Relaxed surfaces of CdLi2Cl4 (Imma)

Miller indices refer to the conventional cell with roughly a = 7.4 Å, b = 7.7 Å, c = 10.5 Å. A slab's termination, or an adsorbate's site, needn't be the most stable one. Unless it was free, the lattice is the bulk crystal's, which may come from another functional.

A (101) slab (8 Cd, 32 Cl and 16 Li atoms), relaxed in r2SCAN+rVV10:
56
Lattice="7.4575 0 0 -0.3302 13.1018 0 0 0 26.4514" pbc="T T F"
Li 1.86 3.332 7.643
Cl 0.02 2.237 8.61
Cl 3.506 8.714 8.588
Cl 7.19 8.806 8.649
Cl 3.611 2.278 8.676
Cl 1.783 5.364 8.69
Cl 5.355 11.942 8.673
Cl 1.54 12.048 8.726
Cl 5.453 5.398 8.762
Li 5.516 1.027 9.097
Li 1.583 7.65 9.198
Cd 5.396 7.677 10.03
Cd 3.468 10.888 10.012
Li 7.169 10.873 9.961
Cd 1.848 1.012 10.219
Li 3.705 4.434 10.232
Cd 7.315 4.42 10.232
Cl 1.82 3.286 11.574
Cl 5.372 9.841 11.571
Cl 1.629 9.92 11.636
Cl 5.483 3.336 11.701
Cl 3.668 6.504 11.666
Cl -0.141 6.595 11.692
Cl -0.263 13.036 11.727
Cl 3.423 13.077 11.7
Li 5.676 1.134 12.536
Li 1.836 7.749 12.562
Li 1.578 11.891 13.18
Li 5.459 5.59 13.271
Li 1.691 3.245 13.916
Li 5.201 9.732 13.889
Cl 7.3 4.445 14.725
Cl 1.884 1.043 14.751
Cl 3.614 4.403 14.752
Cl 5.408 7.561 14.816
Cl 7.178 10.886 14.759
Cl 3.369 10.977 14.785
Cl 5.547 1.093 14.877
Cl 1.665 7.64 14.88
Cd 5.519 3.367 16.232
Li 3.332 13.047 16.22
Cd -0.278 13.061 16.22
Cd 3.569 6.593 16.439
Cd 1.641 9.804 16.422
Li -0.132 6.608 16.49
Li 5.455 9.831 17.253
Li 1.851 3.352 17.354
Cl 5.497 5.433 17.725
Cl 1.584 12.082 17.69
Cl 3.756 2.101 17.776
Cl 7.347 2.142 17.842
Cl 1.682 5.539 17.778
Cl -0.153 8.675 17.802
Cl 5.254 12.117 17.761
Cl 3.531 8.767 17.863
Li 5.508 1.048 18.808

A (110) slab (8 Cd, 32 Cl and 16 Li atoms), relaxed in r2SCAN+rVV10 with the first 26 atoms held:
56
Lattice="7.4575 0 0 -0.1803 14.9139 0 0 0 24.9847" pbc="T T F"
Cl 3.601 7.435 11.074
Cl 3.511 14.892 11.074
Li 1.902 1.805 11.167
Cl 3.711 3.648 11.176
Cd 1.857 5.533 11.167
Cl 0.003 7.419 11.158
Li 1.812 9.262 11.167
Cl 3.621 11.105 11.176
Cd 1.767 12.99 11.167
Cl -0.087 14.876 11.158
Cl 0.113 3.631 11.26
Cl 0.023 11.088 11.26
Li 5.474 7.248 12.492
Li 5.384 14.705 12.492
Cl 1.923 1.843 13.725
Cl 1.833 9.3 13.725
Cl 5.711 1.779 13.827
Li 0.075 3.61 13.818
Cd 3.804 3.61 13.818
Cl 1.896 5.441 13.809
Cl 5.621 9.236 13.827
Li -0.015 11.067 13.818
Cd 3.713 11.067 13.818
Cl 1.806 12.898 13.809
Cl 5.684 5.377 13.911
Cl 5.594 12.834 13.911
Li 0.623 3.825 8.175
Cl 6.128 5.279 8.16
Cl 5.594 1.728 8.303
Cl 5.405 9.068 8.269
Cl 5.429 13.098 8.304
Cl 1.771 1.818 8.502
Cl 2.072 5.656 8.513
Cl 1.683 9.176 8.515
Cl 1.748 13.216 8.512
Cd 7.33 7.475 8.586
Cd 7.23 14.851 8.58
Li 3.511 7.757 8.704
Li 3.693 14.793 8.661
Li 5.643 11.11 9.63
Li 5.59 3.58 9.779
Li 1.573 14.726 15.222
Li 1.924 7.569 15.4
Li 5.632 5.758 16.289
Li 5.846 12.604 16.292
Cd 5.628 1.61 16.391
Cd 5.724 9.147 16.416
Cl 0.02 10.964 16.412
Cl 0.021 3.398 16.523
Cl 3.979 3.735 16.495
Cl 3.946 11.104 16.463
Cl -0.03 7.239 16.702
Cl 3.914 7.378 16.699
Cl 7.098 14.661 16.721
Cl 3.435 0.378 16.839
Li 2.093 2.369 16.804

A (010) slab (6 Cd, 24 Cl and 12 Li atoms), relaxed in r2SCAN+rVV10 with the first 14 atoms held:
42
Lattice="7.3822 0 0 0 10.4825 0 0 0 24.0399" pbc="T T F"
Cl 0 2.579 11
Cl 3.691 2.663 11
Cd 0 0 11.134
Cd 3.691 5.241 11.134
Cl 3.691 7.82 11.268
Cl 0 7.904 11.268
Li 3.691 1.479 13.04
Li 0 3.762 13.04
Cl 1.858 5.28 13.04
Cl 5.524 5.28 13.04
Li 1.846 7.862 13.04
Li 5.537 7.862 13.04
Cl 1.833 10.444 13.04
Cl 5.549 10.444 13.04
Cl 3.691 7.709 7.064
Cl 0 8.015 7.064
Cl 0 2.287 7.331
Cl 3.691 2.954 7.331
Cd 3.691 5.373 7.547
Cd 0 10.351 7.547
Li 1.846 2.621 9.136
Li 5.537 2.621 9.136
Li 0 6.871 9.138
Li 3.691 8.853 9.138
Cl 1.925 0.01 9.295
Cl 5.457 0.01 9.295
Cl 1.766 5.231 9.295
Cl 5.616 5.231 9.295
Cl 0 7.874 14.806
Cl 3.691 7.85 14.806
Cl 0 2.582 14.969
Cl 3.691 2.659 14.969
Cd 3.691 5.295 15.075
Cd 0 10.429 15.075
Li 0 6.04 16.25
Li 3.691 9.683 16.25
Li 1.846 2.621 16.421
Li 5.537 2.621 16.421
Cl 1.795 0.271 16.914
Cl 5.587 0.271 16.914
Cl 1.896 4.971 16.914
Cl 5.487 4.971 16.914

A (100) slab (6 Cd, 24 Cl and 12 Li atoms), relaxed in r2SCAN+rVV10:
42
Lattice="7.6208 0 0 0 10.4825 0 0 0 25.4533" pbc="T T F"
Cl 5.716 5.366 7.069
Cl 1.905 5.455 7.102
Li 5.716 7.613 7.548
Cd 0.057 5.115 8.789
Cd 3.753 5.115 8.789
Cl 0.105 2.593 9.034
Cl 3.705 2.593 9.034
Cl 3.966 7.846 9.03
Cl 7.465 7.846 9.03
Li 1.905 8.697 9.495
Li 5.716 2.126 9.99
Li 1.905 2.681 10.715
Cl 5.716 5.221 10.704
Cl 1.905 5.234 10.767
Cl 1.905 0.051 10.919
Li 5.716 7.74 10.906
Cl 5.716 10.41 10.896
Cl 0.038 2.593 12.727
Cl 3.773 2.593 12.727
Li 5.716 4.002 12.727
Li 1.905 6.552 12.727
Cl 3.915 7.861 12.727
Cl 7.516 7.861 12.727
Cd 3.828 10.477 12.727
Cd 7.603 10.477 12.727
Cl 1.905 0.051 14.534
Li 5.716 7.74 14.548
Cl 5.716 10.41 14.557
Li 1.905 2.681 14.739
Cl 1.905 5.234 14.686
Cl 5.716 5.221 14.75
Li 5.716 2.126 15.463
Li 1.905 8.697 15.958
Cl 0.105 2.593 16.42
Cl 3.705 2.593 16.42
Cl 3.966 7.846 16.424
Cl 7.465 7.846 16.424
Cd 0.057 5.115 16.664
Cd 3.753 5.115 16.664
Li 5.716 7.613 17.905
Cl 5.716 5.366 18.384
Cl 1.905 5.455 18.351

A (001) slab (4 Cd, 16 Cl and 8 Li atoms), relaxed in r2SCAN+rVV10 with the first 14 atoms held:
28
Lattice="7.3822 0 0 0 7.6208 0 0 0 23.4215" pbc="T T F"
Cl 0 0.134 9.807
Li 1.846 1.905 9.849
Li 5.537 1.905 9.849
Cl 0 3.676 9.807
Cl 3.691 0.134 9.891
Cl 3.691 3.676 9.891
Li 0 5.716 10.99
Cl 1.858 1.905 12.431
Cl 5.524 1.905 12.431
Cd 3.691 0 12.47
Cd 3.691 3.81 12.47
Cl 1.858 5.716 12.508
Cl 5.524 5.716 12.508
Li 0 1.905 13.949
Cl 1.741 5.716 6.967
Cl 5.641 5.716 6.967
Cl 1.742 1.905 7.07
Cl 5.64 1.905 7.07
Cd 0 0.011 7.279
Cd 0 3.8 7.279
Li 3.691 5.716 8.521
Li 1.523 5.716 14.933
Li 5.859 5.716 14.933
Cl 3.691 4.027 15.072
Cl 3.691 7.404 15.072
Cl 0 3.909 15.197
Cl 0 7.523 15.197
Li 3.691 1.905 15.711

A (101) slab (12 Cd, 48 Cl and 24 Li atoms), relaxed in r2SCAN+rVV10 with the first 34 atoms held:
84
Lattice="7.4575 0 0 -0.3302 13.1018 0 0 0 32.4871" pbc="T T F"
Li 5.697 1.17 12.374
Li 1.803 7.721 12.374
Li 5.465 5.465 13.226
Li 1.572 12.016 13.226
Li 1.671 3.209 14.077
Li 5.234 9.76 14.077
Cl 3.657 4.39 14.723
Cl -0.237 10.941 14.723
Cl 1.881 0.962 14.759
Cl 5.55 1.082 14.767
Cl 7.255 4.468 14.759
Cl 5.445 7.513 14.759
Cl 1.656 7.633 14.767
Cl 3.361 11.019 14.759
Cd 0 0 16.244
Li 3.729 0 16.244
Cd 5.511 3.275 16.244
Li -0.165 6.551 16.244
Cd 3.564 6.551 16.244
Cd 1.617 9.826 16.244
Cl 3.767 2.083 17.728
Cl 5.471 5.468 17.72
Cl 1.683 5.589 17.728
Cl -0.127 8.634 17.728
Cl 1.578 12.019 17.72
Cl 5.247 12.14 17.728
Cl 7.365 2.161 17.764
Cl 3.471 8.712 17.764
Li 1.893 3.342 18.41
Li 5.457 9.893 18.41
Li 5.556 1.086 19.261
Li 1.662 7.637 19.261
Li 5.324 5.381 20.113
Li 1.431 11.932 20.113
Li 1.878 3.316 7.613
Cl 0.041 2.247 8.582
Cl 3.558 8.747 8.596
Cl 3.624 2.296 8.669
Cl 1.8 5.347 8.655
Cl 7.179 8.837 8.683
Cl 5.375 11.902 8.71
Cl 1.576 12.058 8.732
Li 5.527 1.005 8.765
Cl 5.477 5.424 8.752
Li 1.6 7.652 8.763
Cd 5.408 7.686 10.09
Li -0.247 10.891 10.056
Cd 3.477 10.893 10.091
Cd 1.866 1.021 10.23
Li 3.71 4.449 10.233
Cd 7.331 4.423 10.22
Cl 1.795 3.28 11.611
Cl 5.473 3.378 11.684
Cl 3.672 6.471 11.662
Cl 7.285 6.558 11.712
Cl 5.354 9.822 11.658
Cl 1.613 9.961 11.665
Cl -0.25 13.029 11.703
Cl 3.418 13.094 11.714
Cl 7.35 0.08 20.825
Cl 5.549 3.173 20.803
Cl 3.483 6.624 20.784
Cl 7.273 6.559 20.773
Cl 1.621 9.691 20.822
Cl 5.337 9.83 20.829
Cl 3.406 13.095 20.775
Cl 1.768 3.271 20.876
Cd 3.69 2.128 22.267
Li 7.311 2.102 22.254
Cd 1.698 5.53 22.257
Li 3.48 8.762 22.431
Cd 7.214 8.759 22.396
Cd 5.283 11.966 22.397
Cl 5.544 1.127 23.735
Li 5.494 5.546 23.722
Li 1.634 12.001 23.724
Cl 1.763 1.204 23.832
Cl -0.061 4.255 23.818
Cl 1.657 7.594 23.755
Cl 5.316 7.75 23.777
Cl 3.512 10.816 23.805
Cl 3.522 4.304 23.905
Cl 7.133 10.906 23.891
Li 1.686 3.235 24.874
